Relaxed structures: Pnma NaMgF3(001) on Pnma GdAlO3(100)

1 cell of NaMgF3(001) on 1 of GdAlO3(100), with [100] along [001]; the film is strained by −2.0% and −4.2% in the plane and +2.8% along its normal. The learned potential PET-MAD placed the film on the substrate, for up to three pairs of terminations. DFT then relaxed up to 6 Å on each side of the interface, with the rest of the substrate held and the rest of the film rigid, and the same atoms of each slab alone.

The interface (14 Al, 42 F, 14 Gd, 14 Mg, 14 Na and 42 O atoms), relaxed in r2SCAN+rVV10:
140
Lattice="5.2143 0 0 0 7.4027 0 0 0 50.4" pbc="T T F"
O 3.56 0.119 6.827
O 3.559 3.584 6.824
Gd 2.772 5.554 7.506
O 0.436 1.851 7.557
Al 5.09 0.094 7.825
Al 5.089 3.608 7.823
O 4.982 5.552 7.78
Gd 2.644 1.854 7.883
O 1.509 3.995 8.767
O 1.51 7.107 8.768
O 4.163 0.312 9.371
O 4.161 3.387 9.368
Gd 0.113 5.552 10.105
O 2.172 1.851 10.265
Al 2.604 0.015 10.36
Al 2.604 3.687 10.36
O 3.027 5.552 10.441
Gd 5.171 1.851 10.665
O 1.098 4.015 11.478
O 1.098 7.088 11.478
O 3.677 0.315 11.931
O 3.678 3.385 11.929
Gd 2.558 5.552 12.796
O 0.397 1.851 12.929
Al 0 0 13.011
Al 0 3.701 13.011
O 4.817 5.552 13.093
Gd 2.657 1.851 13.226
O 1.489 4.001 14.141
O 1.489 7.103 14.141
O 4.096 0.3 14.52
O 4.096 3.401 14.52
Gd 0.05 5.552 15.435
O 2.21 1.851 15.568
Al 2.607 0 15.65
Al 2.607 3.701 15.65
O 3.004 5.552 15.732
Gd 5.165 1.851 15.866
O 1.118 4.001 16.78
O 1.118 7.103 16.78
O 3.725 0.3 17.159
O 3.725 3.401 17.159
Gd 2.558 5.552 18.074
O 0.397 1.851 18.208
Al 0 0 18.289
Al 0 3.701 18.289
O 4.817 5.552 18.371
Gd 2.657 1.851 18.505
O 1.495 3.992 19.411
O 1.495 7.113 19.411
O 4.096 0.296 19.805
O 4.096 3.405 19.805
Gd 0.043 5.552 20.705
O 2.226 1.85 20.88
Al 2.61 3.709 20.933
Al 2.611 7.394 20.933
O 3.002 5.552 21.009
Gd 5.158 1.851 21.147
O 1.111 4.004 22.025
O 1.112 7.101 22.025
O 3.716 0.282 22.48
O 3.716 3.42 22.48
O 0.352 1.851 23.43
Gd 2.548 5.552 23.376
Al 0.053 3.734 23.545
Al 0.053 7.37 23.545
O 4.815 5.552 23.653
Gd 2.58 1.851 23.754
O 1.54 3.862 24.629
O 1.54 7.242 24.629
F 4.131 0.409 25.099
F 4.131 3.292 25.099
Na 0.127 5.552 25.938
F 3.141 5.552 26.02
Na 0.128 1.851 26.297
Mg 2.558 3.783 26.332
Mg 2.558 7.321 26.332
F 2.372 1.851 26.413
F 0.994 4.114 27.439
F 0.994 6.991 27.439
F 3.533 3.819 28.028
F 3.533 7.286 28.028
F 5.206 1.851 28.519
Na 2.388 5.552 29.036
Mg 5.183 0.003 29.065
Na 2.781 1.851 29.068
Mg 5.183 3.699 29.065
F 0.029 5.552 29.571
F 1.543 0.336 30.172
F 1.543 3.366 30.172
F 4.158 0.39 30.697
F 4.158 3.311 30.696
F 2.749 5.552 31.258
Mg 2.596 0.001 31.793
Na 0.234 1.851 31.756
Mg 2.597 3.702 31.793
Na 4.958 5.553 31.829
F 2.444 1.851 32.328
F 1.033 4.078 32.884
F 1.033 7.027 32.886
F 3.64 4.078 33.409
F 3.639 7.027 33.411
F 5.052 1.851 33.966
Mg 5.203 0.001 34.502
Na 2.843 1.851 34.538
Mg 5.204 3.702 34.5
Na 2.351 5.552 34.464
F 0.142 5.552 35.036
F 1.554 0.376 35.592
F 1.553 3.326 35.594
F 4.162 0.372 36.12
F 4.161 3.329 36.118
F 2.749 5.552 36.675
Mg 2.596 0.001 37.21
Na 0.234 1.851 37.172
Mg 2.597 3.702 37.21
Na 4.958 5.553 37.246
F 2.444 1.851 37.745
F 1.033 4.078 38.3
F 1.033 7.027 38.302
F 3.654 4.072 38.835
F 3.653 7.033 38.836
F 5.076 1.853 39.422
Mg 0.006 -0.001 39.942
Na 2.862 1.851 39.905
Mg 0.006 3.705 39.941
Na 2.424 5.551 39.965
F 0.172 5.553 40.49
F 1.653 0.305 40.934
F 1.652 3.399 40.936
F 4.179 0.305 41.592
F 4.178 3.403 41.593
Mg 2.523 0.079 42.622
Mg 2.522 3.627 42.623
F 2.891 5.555 42.634
Na 5.182 5.556 42.748
Na 5.178 1.855 43.044
F 2.896 1.853 43.314
F 0.918 3.78 43.599
F 0.918 7.33 43.598

The strained slab of Pnma NaMgF3(001) alone (42 F, 14 Mg and 14 Na atoms), relaxed in r2SCAN+rVV10:
70
Lattice="5.2143 0 0 0 7.4027 0 0 0 32" pbc="T T F"
F 4.293 0.079 6.911
F 4.293 3.626 6.912
F 2.326 5.553 7.184
Na 0.039 5.554 7.416
Na 0.034 1.852 7.747
F 2.32 1.852 7.881
Mg 2.686 3.779 7.874
Mg 2.686 7.328 7.874
F 1.035 4.017 8.909
F 1.035 7.089 8.909
F 3.554 4 9.571
F 3.554 7.104 9.57
F 5.044 1.851 10.01
Mg 5.206 0 10.552
Na 2.808 1.851 10.57
Mg 5.206 3.702 10.552
Na 2.352 5.552 10.593
F 0.136 5.553 11.08
F 1.555 0.372 11.667
F 1.555 3.33 11.667
F 4.178 0.371 12.2
F 4.178 3.331 12.2
F 2.761 5.552 12.758
Mg 2.608 0 13.294
Na 0.247 1.851 13.256
Mg 2.609 3.701 13.294
Na 4.971 5.552 13.33
F 2.456 1.851 13.829
F 1.045 4.077 14.384
F 1.045 7.027 14.386
F 3.652 4.077 14.91
F 3.652 7.027 14.912
F 5.064 1.851 15.466
Mg 0.001 0 16.002
Na 2.855 1.851 16.038
Mg 0.002 3.701 16.001
Na 2.364 5.552 15.965
F 0.154 5.552 16.536
F 1.566 0.376 17.092
F 1.566 3.325 17.094
F 4.174 0.372 17.62
F 4.173 3.329 17.618
F 2.761 5.552 18.175
Mg 2.608 0 18.71
Na 0.247 1.851 18.672
Mg 2.609 3.701 18.71
Na 4.971 5.552 18.746
F 2.456 1.851 19.245
F 1.045 4.077 19.801
F 1.045 7.027 19.802
F 3.666 4.072 20.336
F 3.666 7.032 20.337
F 5.089 1.852 20.922
Na 2.874 1.851 21.406
Mg 0.018 3.705 21.442
Mg 0.018 7.402 21.442
Na 2.437 5.551 21.465
F 0.184 5.553 21.99
F 1.665 0.304 22.434
F 1.665 3.399 22.436
F 4.191 0.305 23.092
F 4.191 3.402 23.093
Mg 2.535 0.078 24.122
Mg 2.534 3.627 24.124
F 2.903 5.554 24.134
Na 5.195 5.556 24.248
Na 5.19 1.854 24.545
F 2.908 1.852 24.814
F 0.93 3.779 25.099
F 0.93 7.33 25.098
